Relaxed structures from a DFT study of these cases:
- an O vacancy with added NH near the interface of amorphous HfO2 on amorphous In2O3
- an O vacancy near the interface of amorphous HfO2 on amorphous In2O3

They can include metastable forms and reference structures, such as a clean host or a free molecule. Learned potentials proposed many of the starting structures, and made any amorphous part.

A periodic cell (Hf40In52O158), relaxed in r2SCAN:
250
Lattice="11 0 0 0 11 0 0 0 26.2338" pbc="T T T"
O 10.892 9.561 0.003
O 5.936 9.54 0.141
O 9.538 7.171 0.169
Hf 7.718 8.255 0.154
Hf 5.643 5.54 0.317
O 0.064 4.681 0.413
In 1.882 5.803 0.525
In 9.874 0.334 0.608
O 1.106 0.87 0.59
O 3.982 6.555 0.554
O 7.765 0.971 0.728
O 2.769 3.769 0.997
O 2.855 9.679 1.138
In 5.776 0.386 1.366
In 0.818 3.01 1.429
In 4.471 8.386 1.511
O 3.818 1.323 1.578
O 8.705 9.376 1.613
O 6.588 7.258 1.655
O 9.958 2.099 1.861
In 10.731 8.374 1.904
In 7.957 2.924 2.055
O 5.666 4.604 2.071
O 1.486 7.238 2.102
In 2.181 0.182 2.464
O 6.157 1.999 2.676
In 4.249 3.085 2.704
O 5.529 9.912 2.934
O 1.02 4.739 2.982
O 0.247 10.201 3.062
In 7.473 9.101 3.242
O 1.406 1.989 3.295
O 8.233 4.72 3.25
O 4.354 7.333 3.433
In 6.356 6.009 3.476
In 10.189 5.374 3.706
O 9.907 7.459 3.692
In 2.404 6.383 3.762
In 10.359 1.482 3.892
O 8.35 1.992 4.049
O 3.555 4.496 4.18
O 2.757 10.533 4.452
In 6.441 0.946 4.592
O 4.4 1.979 4.615
O 7.032 7.63 4.588
In 1.648 3.579 4.712
In 4.276 8.959 4.82
O 7.962 10.395 4.78
O 10.456 3.482 4.933
In 0.894 9.608 5.028
O 2.306 7.998 5.241
In 8.236 3.695 5.362
O 6.394 5.047 5.422
O 1.313 5.556 5.645
In 8.893 7.597 5.611
O 10.87 0.525 5.666
In 4.877 3.639 5.831
O 9.229 5.57 5.921
O 5.194 10.568 5.908
In 3.39 0.822 6.104
O 6.776 2.373 6.134
O 10.384 8.9 6.432
O 2.036 2.546 6.478
In 9.122 10.689 6.478
O 4.621 7.971 6.821
In 10.839 4.824 7.035
In 5.975 6.37 7.031
In 2.638 6.7 6.966
O 4.136 5.162 7.198
O 7.592 7.871 7.284
O 1.994 10.781 7.448
O 4.453 2.29 7.491
In 0.519 1.528 7.579
O 10.023 3.011 7.746
In 5.933 9.492 7.668
O 7.528 10.931 7.768
In 6.386 1.695 8.164
O 1.511 4.881 8.337
O 10.176 0.083 8.395
In 3.081 3.564 8.427
In 0.408 9.297 8.449
O 7.15 3.633 8.505
O 1.496 7.551 8.452
O 4.916 0.043 8.858
O 9.884 5.637 9.032
O 6.344 6.342 9.122
In 8.37 7.154 9.141
O 1.808 2.024 9.319
In 2.852 0.182 9.402
In 9.036 3.674 9.464
O 9.69 8.718 9.68
O 6.7 9.135 9.705
In 8.559 10.544 9.731
In 0.91 6.098 9.885
In 6.047 4.482 10.062
O 4.088 3.971 10.223
O 1.346 9.94 10.201
O 7.341 1.188 10.261
O 10.513 2.965 10.932
In 5.836 7.543 10.942
In 5.668 10.665 10.857
O 3.687 7.206 10.985
O 7.745 3.912 11.194
O 8.075 7.117 11.264
O 3.617 10.739 11.325
In 1.644 2.599 11.444
O 1.662 4.853 11.542
O 0.678 7.372 11.533
In 2.448 8.79 11.516
O 5.83 5.667 11.888
In 9.771 8.338 11.855
In 3.721 5.273 11.98
O 8.663 10.243 12
In 7.537 2.152 12.282
O 10.039 3.331 12.257
O 9.846 4.729 12.333
O 5.686 9.053 12.356
O 5.945 0.844 12.61
In 3.905 1.637 12.671
In 7.87 5.615 12.758
O 0.72 1.347 13.082
In 0.442 5.861 13.081
O 4.395 3.646 13.195
O 0.12 9.303 13.431
In 10.02 0.021 13.462
O 9.593 7.045 13.537
O 2.967 9.01 13.527
In 6.971 9.938 13.628
O 9.007 1.738 13.9
O 6.991 3.315 13.997
O 3.892 6.096 14.178
O 1.216 4.181 14.278
In 1.862 10.601 14.378
O 3.591 0.828 14.589
O 6.934 5.762 14.595
Hf 0.08 2.615 14.69
Hf 5.337 4.325 14.789
Hf 4.168 8.109 14.802
O 8.734 9.539 14.78
O 0.832 6.694 14.945
O 6.122 8.316 14.998
O 6.825 0.403 15.214
Hf 10.46 8.198 15.224
O 0.252 0.582 15.385
O 9.56 3.736 15.542
Hf 7.843 2.338 15.601
Hf 2.364 5.504 15.58
O 1.232 9.134 15.77
O 3.483 3.848 15.927
Hf 4.807 0.617 16.233
O 5.831 2.755 16.231
O 3.938 9.716 16.229
O 9.159 6.685 16.263
Hf 7.089 6.953 16.273
O 3.236 7.223 16.383
O 0.851 2.587 16.614
Hf 8.104 10.297 16.638
O 9.092 1.055 16.659
O 5.577 5.557 16.654
O 9.936 9.326 17.009
Hf 9.337 4.882 17.227
O 7.959 3.418 17.435
O 1.735 5.117 17.424
O 7.21 8.619 17.412
Hf 2.319 8.754 17.375
Hf 0.068 0.893 17.47
O 6.264 0.068 17.583
O 3.51 1.189 17.621
Hf 2.546 3.182 17.691
Hf 6.168 4.181 17.951
O 0.772 7.564 18.084
O 7.588 5.805 18.157
O 1.248 10.397 18.199
O 4.38 3.501 18.548
O 10.555 4.603 18.748
O 8.5 10.351 18.842
O 1.439 1.79 18.971
Hf 10.238 8.783 18.98
O 10.006 1.708 19.058
Hf 6.504 9.827 19.119
O 3.206 9.171 19.224
Hf 1.225 5.936 19.334
O 5.812 8 19.448
Hf 2.877 0.267 19.471
O 3.172 6.333 19.608
O 2.101 3.995 19.654
O 9.021 7.441 19.769
O 4.926 10.874 19.941
O 6.113 4.621 20.023
Hf 0.179 3.086 20.135
Hf 7.147 6.552 20.151
Hf 8.907 0.706 20.448
O 10.5 10.135 20.423
Hf 4.079 3.816 20.519
Hf 4.028 7.763 20.533
O 7.189 1.933 20.596
O 0.459 7.655 20.565
O 3.628 1.848 20.799
O 7.169 10.382 21.045
O 0.271 5.092 21.153
O 8.431 5.289 21.219
O 9.548 2.645 21.346
O 1.944 10.875 21.268
O 5.494 6.729 21.502
Hf 5.613 0.922 21.55
Hf 7.461 3.628 21.806
Hf 9.872 6.694 21.822
Hf 0.873 9.249 21.816
O 7.823 7.723 21.941
O 1.066 2.637 21.991
O 3.179 4.844 21.99
O 2.776 8.18 22.045
O 5.363 3.007 22.116
O 9.255 0.301 22.406
O 10.018 8.669 22.649
O 4.25 0.074 22.74
Hf 2.458 1.211 22.86
Hf 8.037 9.693 22.873
Hf 1.297 4.597 23.009
O 6.481 4.894 23.184
O 0.653 6.625 23.173
Hf 10.215 1.95 23.289
Hf 6.521 6.906 23.343
O 6.776 0.435 23.516
O 8.173 2.886 23.495
Hf 4.452 4.516 23.602
O 6.168 8.939 23.576
O 0.777 0.741 23.779
O 3.012 2.94 23.834
O 9.205 6.402 23.827
O 1.187 9.174 23.848
O 4.585 6.546 23.945
O 10.726 3.834 23.996
Hf 2.666 7.43 24.005
O 2.499 5.353 24.503
Hf 5.053 10.409 24.52
Hf 10.497 7.995 24.67
O 8.609 9.133 24.776
O 3.125 0.515 24.881
O 3.573 9.011 24.888
O 9.378 1.286 25.035
Hf 7.447 1.911 25.114
In 9.432 4.96 25.4
O 6.911 6.648 25.39
O 5.015 3.975 25.477
O 5.505 1.227 25.588
O 1.331 7.505 25.601
Hf 1.843 10.128 25.641
In 3.576 2.325 25.883
O 7.854 3.747 26.213
